Relaxed structures: Fm-3m K2O(110) on I-42d CuInSe2(101)

4 cells of K2O(110) on 3 of CuInSe2(101), with [1-11] along [1-3-1]; the film is strained by +2.5% and −3.1% in the plane and +1.1% along its normal. The learned potential PET-MAD placed the film on the substrate, for up to three pairs of terminations. DFT then relaxed up to 6 Å on each side of the interface, with the rest of the substrate held and the rest of the film rigid, and the same atoms of each slab alone.

The interface (30 Cu, 30 In, 72 K, 36 O and 60 Se atoms), relaxed in r2SCAN+rVV10:
228
Lattice="8.6791 6.4874 0 -8.6791 6.4874 0 0 0 60.48" pbc="T T F"
Se 1.609 2.059 7.6
Se -1.285 8.546 7.6
Se 4.502 8.546 7.6
Cu 0.001 0.68 8.373
Cu -2.892 7.167 8.373
Cu 2.894 7.167 8.373
Cu 0.295 3.376 8.968
Cu -2.598 9.863 8.968
Cu 3.188 9.863 8.968
Se -4.482 5.729 9.147
Se 1.304 5.729 9.147
Se 7.09 5.729 9.147
In -5.903 7.874 9.792
In -0.117 7.874 9.792
In 5.669 7.874 9.792
Se -1.355 3.284 10.606
Se -4.248 9.772 10.606
Se 1.538 9.772 10.606
In -2.915 5.309 11.195
In 2.871 5.309 11.195
In -0.022 11.796 11.195
Se -7.224 7.289 11.997
Se -1.438 7.289 11.997
Se 4.348 7.289 11.997
Cu 0 2.654 12.49
Cu -2.893 9.141 12.49
Cu 2.893 9.141 12.49
Se -4.514 4.598 13.137
Se 1.272 4.598 13.137
Se -1.621 11.085 13.137
Cu -5.786 6.542 13.784
Cu 0 6.542 13.784
Cu 5.786 6.542 13.784
Se -1.446 1.922 14.275
Se -4.34 8.409 14.275
Se 1.446 8.409 14.275
In -2.893 3.944 15.079
In 2.893 3.944 15.079
In 0 10.431 15.079
Se -7.058 5.888 15.726
Se -1.272 5.888 15.726
Se 4.514 5.888 15.726
In 0 1.345 16.374
In -2.893 7.833 16.374
In 2.893 7.833 16.374
Se -4.34 3.368 17.177
Se 1.446 3.368 17.177
Se -1.446 9.855 17.177
Cu -5.786 5.234 17.668
Cu 0 5.234 17.668
Cu 5.786 5.234 17.668
Se -4.514 7.178 18.316
Se 1.272 7.178 18.316
Se 7.058 7.178 18.316
Cu -2.893 2.635 18.963
Cu 2.893 2.635 18.963
Cu 0 9.123 18.963
Se -1.447 4.502 19.454
Se 4.34 4.502 19.454
Se 1.446 10.989 19.454
In 0 0.037 20.258
In -2.893 6.524 20.258
In 2.893 6.524 20.258
Se 1.621 1.981 20.905
Se -1.272 8.469 20.905
Se 4.514 8.469 20.905
In 0 3.926 21.552
In -2.893 10.413 21.552
In 2.893 10.413 21.552
Se -4.34 5.948 22.356
Se 1.447 5.948 22.356
Se 7.233 5.948 22.356
Cu -5.786 7.814 22.847
Cu 0 7.814 22.847
Cu 5.786 7.814 22.847
Se -1.621 3.271 23.495
Se 4.165 3.271 23.495
Se 1.272 9.759 23.495
Cu -2.893 5.216 24.142
Cu 2.893 5.216 24.142
Cu 0 11.703 24.142
Se -7.233 7.082 24.633
Se -1.446 7.082 24.633
Se 4.339 7.082 24.633
In 0 2.617 25.437
In -2.893 9.104 25.437
In 2.893 9.104 25.437
Se -4.165 4.561 26.084
Se 1.621 4.561 26.084
Se -1.272 11.049 26.084
In -5.786 6.506 26.731
In 0 6.506 26.731
In 5.786 6.506 26.731
Se -1.455 2.038 27.52
Se -4.42 8.584 27.495
Se 1.456 8.528 27.555
Cu -2.976 3.839 28.101
Cu 2.785 3.935 28.128
Cu 0.002 10.391 28.095
Se -1.668 5.837 28.604
Se 4.077 5.926 28.605
Se -7.345 5.838 28.672
Cu -3.014 7.718 29.212
Cu -0.005 1.279 29.266
Cu 2.854 7.902 29.455
Se -1.659 9.674 29.685
Se 1.377 3.127 29.926
Se 4.479 9.579 30.066
In -0.032 5.237 30.534
In -5.498 5.311 30.484
In 5.674 5.281 30.546
In 0.565 9.374 30.883
Se 7.447 7.047 31.195
Se -4.145 7.314 31.275
Se 1.606 7.11 31.393
In 2.707 2.485 32.161
In -2.559 2.502 32.281
Se 4.028 4.749 32.397
Se 1.509 11.211 32.38
Se -1.629 4.915 32.524
O 2.165 2.046 34.077
K -0.118 0.386 34.197
O -2.697 2.061 34.266
K -3.734 6.752 34.387
K -0.016 7.038 34.546
K 3.812 6.982 34.518
K 3.707 10.169 34.515
K 0.201 3.674 34.673
K -0.14 10.033 34.784
K 4.542 3.402 35.042
O -2.103 8.452 35.3
O 1.963 8.533 35.311
K -6.464 6.903 36.54
K -2.371 3.639 36.648
K 6.307 6.901 36.706
O -0.07 12.037 36.68
O -4.418 5.281 36.825
O -0.028 5.036 36.899
K 2.183 3.675 37.081
O 4.3 5.207 37.057
K -2.114 6.782 37.138
K 2.049 6.853 37.147
K 2.025 10.234 37.144
K -2.074 10.186 37.194
K -0.037 0.423 39.03
O -2.26 2.01 39.104
O 2.145 2.019 39.153
K -4.363 3.63 39.183
K -0.132 3.595 39.16
K -4.434 6.87 39.151
K 4.313 6.869 39.224
K 4.33 3.621 39.291
K -0.037 6.843 39.311
O -2.157 8.497 39.365
O 2.086 8.516 39.368
K -0.024 10.103 39.372
K -2.215 3.621 41.495
K 2.125 3.621 41.495
O -4.384 5.249 41.496
O -0.045 5.248 41.496
O 4.295 5.248 41.496
K -6.554 6.876 41.495
K -2.215 6.876 41.495
K 2.125 6.876 41.495
K 6.464 6.876 41.495
K -2.215 10.109 41.495
K 2.125 10.109 41.495
O -0.045 11.736 41.496
K -0.045 0.378 43.759
O -2.215 2.005 43.759
O 2.125 2.005 43.759
K -4.385 3.632 43.759
K -0.045 3.632 43.759
K 4.294 3.632 43.759
K -4.385 6.865 43.759
K -0.045 6.865 43.759
K 4.295 6.865 43.759
O -2.215 8.492 43.759
O 2.125 8.492 43.759
K -0.045 10.119 43.759
K -2.215 3.621 46.022
K 2.125 3.621 46.022
O -4.384 5.249 46.023
O -0.045 5.248 46.023
O 4.295 5.248 46.023
K -6.554 6.876 46.022
K -2.215 6.876 46.022
K 2.125 6.876 46.022
K 6.464 6.876 46.022
K -2.215 10.109 46.022
K 2.125 10.109 46.022
O -0.045 11.736 46.023
K -0.045 0.378 48.285
O -2.215 2.005 48.286
O 2.125 2.005 48.286
K -4.385 3.632 48.285
K -0.045 3.632 48.285
K 4.294 3.632 48.285
K -4.385 6.865 48.285
K -0.045 6.865 48.285
K 4.295 6.865 48.285
O -2.215 8.492 48.286
O 2.125 8.492 48.286
K -0.045 10.119 48.285
K -2.217 3.631 50.537
K 2.122 3.631 50.537
K -6.554 6.864 50.533
K -2.215 6.864 50.533
K 2.125 6.864 50.533
K 6.464 6.864 50.533
K -2.217 10.118 50.537
K 2.122 10.118 50.537
O -4.388 5.247 50.674
O -0.049 5.247 50.674
O 4.291 5.247 50.674
O -0.049 11.735 50.674
O -2.218 2.002 52.582
O 2.122 2.002 52.582
O -2.218 8.489 52.582
O 2.121 8.49 52.582
K -0.042 0.494 52.891
K -4.384 3.521 52.889
K -0.045 3.521 52.889
K 4.295 3.521 52.889
K -4.382 6.981 52.891
K -0.042 6.981 52.891
K 4.297 6.981 52.891
K -0.045 10.009 52.889

The strained slab of Fm-3m K2O(110) alone (72 K and 36 O atoms), relaxed in r2SCAN+rVV10:
108
Lattice="8.6791 6.4874 0 -8.6791 6.4874 0 0 0 32" pbc="T T F"
K -0.032 0.488 6.894
K -4.376 3.527 6.901
K -0.037 3.528 6.908
K 4.301 3.528 6.905
K -4.371 6.976 6.895
K -0.035 6.974 6.901
K 4.308 6.974 6.899
K -0.033 10.013 6.902
O -2.204 2.002 7.193
O 2.135 2.003 7.193
O -2.205 8.489 7.192
O 2.136 8.489 7.192
O -4.373 5.244 9.083
O -0.034 5.243 9.087
O 4.306 5.243 9.085
O -0.033 11.73 9.082
K -2.206 3.632 9.242
K 2.135 3.628 9.245
K -6.543 6.85 9.236
K 2.136 6.85 9.236
K -2.205 6.853 9.24
K 6.478 6.852 9.238
K -2.203 10.12 9.238
K 2.137 10.117 9.242
K -0.032 0.374 11.467
O -2.203 1.998 11.513
O 2.136 1.998 11.513
K -4.373 3.624 11.469
K -0.035 3.625 11.468
K 4.308 3.625 11.467
K -4.374 6.862 11.466
K -0.032 6.862 11.466
K 4.305 6.862 11.465
O -2.203 8.486 11.513
O 2.136 8.486 11.513
K -0.034 10.112 11.467
K -2.202 3.613 13.733
K 2.137 3.613 13.733
O -4.372 5.24 13.733
O -0.033 5.24 13.733
O 4.307 5.24 13.733
K -6.542 6.867 13.733
K -2.202 6.867 13.733
K 2.137 6.867 13.733
K 6.476 6.867 13.733
K -2.202 10.1 13.733
K 2.137 10.1 13.733
O -0.033 11.728 13.733
K -0.033 0.369 15.996
O -2.203 1.997 15.997
O 2.137 1.996 15.997
K -4.372 3.624 15.996
K -0.033 3.624 15.996
K 4.307 3.624 15.996
K -4.372 6.857 15.996
K -0.033 6.857 15.996
K 4.307 6.857 15.996
O -2.203 8.484 15.997
O 2.137 8.484 15.997
K -0.033 10.111 15.996
K -2.202 3.613 18.259
K 2.137 3.613 18.259
O -4.372 5.24 18.26
O -0.033 5.24 18.26
O 4.307 5.24 18.26
K -6.542 6.867 18.259
K -2.202 6.867 18.259
K 2.137 6.867 18.259
K 6.476 6.867 18.259
K -2.202 10.1 18.259
K 2.137 10.1 18.259
O -0.033 11.728 18.26
K -0.033 0.369 20.523
O -2.203 1.997 20.523
O 2.137 1.996 20.523
K -4.372 3.624 20.523
K -0.033 3.624 20.523
K 4.307 3.624 20.523
K -4.372 6.857 20.523
K -0.033 6.857 20.523
K 4.307 6.857 20.523
O -2.203 8.484 20.523
O 2.137 8.484 20.523
K -0.033 10.111 20.523
K -2.205 3.622 22.775
K 2.135 3.622 22.775
K -6.542 6.856 22.77
K -2.202 6.856 22.77
K 2.137 6.856 22.77
K 6.477 6.856 22.77
K -2.205 10.11 22.775
K 2.135 10.11 22.775
O -4.376 5.239 22.912
O -0.036 5.239 22.912
O 4.303 5.239 22.912
O -0.036 11.726 22.912
O -2.206 1.994 24.82
O 2.134 1.994 24.82
O -2.206 8.481 24.82
O 2.134 8.481 24.82
K -0.03 0.486 25.129
K -4.372 3.513 25.127
K -0.032 3.513 25.127
K 4.307 3.513 25.127
K -4.369 6.973 25.129
K -0.03 6.973 25.129
K 4.31 6.973 25.129
K -0.032 10.001 25.127

The interface (30 Cu, 30 In, 72 K, 36 O and 60 Se atoms), relaxed in r2SCAN+rVV10:
228
Lattice="8.6791 6.4874 0 -8.6791 6.4874 0 0 0 60.48" pbc="T T F"
Se -4.401 5.8 7.57
Se 1.385 5.8 7.57
Se 7.171 5.8 7.57
Se -1.185 3.359 8.739
Se -4.078 9.846 8.739
Se 1.708 9.846 8.739
In -5.349 7.661 8.946
In 0.437 7.661 8.946
In 6.223 7.661 8.946
In -2.87 5.156 9.513
In 2.916 5.156 9.513
In 0.023 11.643 9.513
Se -7.359 7.267 10.474
Se -1.573 7.267 10.474
Se 4.214 7.267 10.474
Cu -0.144 2.715 10.795
Cu -3.037 9.202 10.795
Cu 2.749 9.202 10.795
Se -4.494 4.567 11.508
Se 1.292 4.567 11.508
Se -1.601 11.055 11.508
Cu -5.768 6.517 12.137
Cu 0.018 6.517 12.137
Cu 5.804 6.517 12.137
Se -1.458 1.921 12.665
Se -4.351 8.408 12.665
Se 1.434 8.408 12.665
In -2.893 3.944 13.459
In 2.893 3.944 13.459
In 0 10.431 13.459
Se -7.058 5.888 14.107
Se -1.272 5.888 14.107
Se 4.514 5.888 14.107
In 0 1.345 14.754
In -2.893 7.833 14.754
In 2.893 7.833 14.754
Se -4.34 3.368 15.558
Se 1.446 3.368 15.558
Se -1.446 9.855 15.558
Cu -5.786 5.234 16.049
Cu 0 5.234 16.049
Cu 5.786 5.234 16.049
Se -4.514 7.178 16.696
Se 1.272 7.178 16.696
Se 7.058 7.178 16.696
Cu -2.893 2.635 17.343
Cu 2.893 2.635 17.343
Cu 0 9.123 17.343
Se -1.447 4.502 17.834
Se 4.34 4.502 17.834
Se 1.446 10.989 17.834
In 0 0.037 18.638
In -2.893 6.524 18.638
In 2.893 6.524 18.638
Se 1.621 1.981 19.285
Se -1.272 8.469 19.285
Se 4.514 8.469 19.285
In 0 3.926 19.933
In -2.893 10.413 19.933
In 2.893 10.413 19.933
Se -4.34 5.948 20.737
Se 1.447 5.948 20.737
Se 7.233 5.948 20.737
Cu -5.786 7.814 21.228
Cu 0 7.814 21.228
Cu 5.786 7.814 21.228
Se -1.621 3.271 21.875
Se 4.165 3.271 21.875
Se 1.272 9.759 21.875
Cu -2.893 5.216 22.522
Cu 2.893 5.216 22.522
Cu 0 11.703 22.522
Se -7.233 7.082 23.013
Se -1.446 7.082 23.013
Se 4.339 7.082 23.013
In 0 2.617 23.817
In -2.893 9.104 23.817
In 2.893 9.104 23.817
Se -4.165 4.561 24.464
Se 1.621 4.561 24.464
Se -1.272 11.049 24.464
In -5.786 6.506 25.112
In 0 6.506 25.112
In 5.786 6.506 25.112
Se -1.446 2.041 25.916
Se -4.339 8.528 25.916
Se 1.447 8.528 25.916
Cu -2.893 3.907 26.406
Cu 2.893 3.907 26.406
Cu 0 10.395 26.406
Se -7.407 5.852 27.054
Se -1.621 5.852 27.054
Se 4.165 5.851 27.054
Cu -0.028 1.284 27.705
Cu -2.891 7.791 27.697
Cu 2.951 7.837 27.669
Se 1.388 3.184 28.127
Se -1.428 9.646 28.188
Se 4.405 9.665 28.231
In 5.734 5.13 28.979
In -5.786 5.155 28.998
In -0.006 5.195 29.005
Se 7.336 7.083 29.598
Se -4.31 7.242 29.578
Se 1.633 7.176 29.578
In 2.591 2.552 30.348
In 0.073 9.177 30.268
In -2.851 2.617 30.383
Se 4.179 4.59 31.058
Se -1.484 4.771 31.131
Cu -8.242 6.592 31.062
Cu -2.587 6.915 31.074
Cu 3.305 6.936 31.154
Se 1.594 11.069 31.185
Cu -2.973 9.513 31.706
Se 0.974 2.062 32.224
Se -1.189 8.296 32.361
Se 4.649 8.24 32.523
Cu -0.173 4.489 33.002
Cu -4.288 3.734 33.572
K 6.554 5.659 33.576
K -6.668 6.208 34.346
K 1.522 9.435 34.38
K 2.517 6.266 34.479
K -1.563 2.373 34.717
O 0.211 4.704 34.739
K -2.129 6.198 34.721
K 2.537 3.116 34.753
O -4.396 4.992 34.782
O 4.507 4.744 35.014
O -0.071 11.299 34.99
K -2.136 9.663 35.09
O 2.226 8.059 36.75
K -4.331 3.238 36.846
K 0.151 6.475 36.914
K 4.617 6.547 36.859
K 0.003 0.015 36.953
K -4.378 6.502 36.976
O -2.077 7.96 37.025
O -6.446 8.152 37.008
O -2.037 1.782 37.109
K 0.17 3.317 37.09
K 0.132 9.749 37.134
K -4.271 9.748 37.197
K -6.472 6.502 39.249
K -2.081 6.465 39.236
K 2.325 6.499 39.178
K 2.254 3.24 39.334
K -2.114 3.286 39.253
O -4.31 4.877 39.251
O 0.147 4.907 39.266
O 4.456 4.871 39.323
K 6.609 6.521 39.278
K -2.06 9.699 39.314
K 2.302 9.719 39.266
O 0.093 11.328 39.315
O -2.075 1.642 41.531
K -4.244 3.27 41.53
K 0.095 3.269 41.53
K -8.584 6.503 41.53
K -4.244 6.503 41.53
K 0.095 6.503 41.53
K 4.435 6.503 41.53
O -6.414 8.13 41.531
O -2.075 8.13 41.531
O 2.265 8.13 41.531
K -4.244 9.757 41.53
K 0.095 9.757 41.53
K -2.075 3.259 43.794
K 2.265 3.259 43.794
O -4.244 4.886 43.794
O 0.095 4.886 43.794
O 4.435 4.886 43.794
K -6.414 6.513 43.793
K -2.075 6.513 43.793
K 2.265 6.513 43.793
K 6.604 6.513 43.793
K -2.075 9.746 43.794
K 2.265 9.746 43.794
O 0.095 11.373 43.794
O -2.075 1.642 46.057
K -4.244 3.27 46.057
K 0.095 3.269 46.057
K -8.584 6.503 46.057
K -4.244 6.503 46.057
K 0.095 6.503 46.057
K 4.435 6.503 46.057
O -6.414 8.13 46.057
O -2.075 8.13 46.057
O 2.265 8.13 46.057
K -4.244 9.757 46.057
K 0.095 9.757 46.057
K -2.075 3.259 48.32
K 2.265 3.259 48.32
O -4.244 4.886 48.321
O 0.095 4.886 48.321
O 4.435 4.886 48.321
K -6.414 6.513 48.32
K -2.075 6.513 48.32
K 2.265 6.513 48.32
K 6.604 6.513 48.32
K -2.075 9.746 48.32
K 2.265 9.746 48.32
O 0.095 11.373 48.321
K -4.244 3.258 50.568
K 0.095 3.258 50.568
K -8.586 6.512 50.572
K -4.247 6.512 50.572
K 0.093 6.512 50.572
K 4.432 6.512 50.572
K -4.244 9.746 50.568
K 0.095 9.746 50.568
O -2.078 1.641 50.709
O -6.418 8.128 50.709
O -2.078 8.128 50.709
O 2.261 8.128 50.709
O -4.248 4.883 52.617
O 0.092 4.883 52.617
O 4.431 4.883 52.617
O 0.092 11.371 52.617
K -2.072 3.375 52.926
K 2.268 3.375 52.926
K -6.414 6.403 52.924
K -2.074 6.403 52.924
K 2.265 6.403 52.924
K 6.605 6.403 52.924
K -2.072 9.863 52.926
K 2.268 9.863 52.926
